Relaxed crystal structures

Hf3GeN2 (P63/mmc), relaxed in r2SCAN:
{"group": "P6_3/mmc", "cell": {"a": 3.182, "c": 19.034}, "sites": [["Hf", "2a", 0, 0, 0], ["Hf", "4f", "1/3", "2/3", 0.138], ["Ge", "2b", 0, 0, 0.25], ["N", "4f", "1/3", "2/3", 0.5673]]}

V2GeN (P63/mmc), relaxed in r2SCAN:
{"group": "P6_3/mmc", "cell": {"a": 3.001, "c": 12.208}, "sites": [["V", "4f", "1/3", "2/3", 0.5853], ["Ge", "2c", "1/3", "2/3", 0.25], ["N", "2a", 0, 0, 0]]}

Ti5GeN4 (P63/mmc), relaxed in r2SCAN:
{"group": "P6_3/mmc", "cell": {"a": 2.996, "c": 27.67}, "sites": [["Ti", "2a", 0, 0, 0], ["Ti", "4f", "1/3", "2/3", 0.0888], ["Ti", "4f", "1/3", "2/3", 0.6748], ["Ge", "2c", "1/3", "2/3", 0.25], ["N", "4f", "1/3", "2/3", 0.5445], ["N", "4e", 0, 0, 0.1328]]}
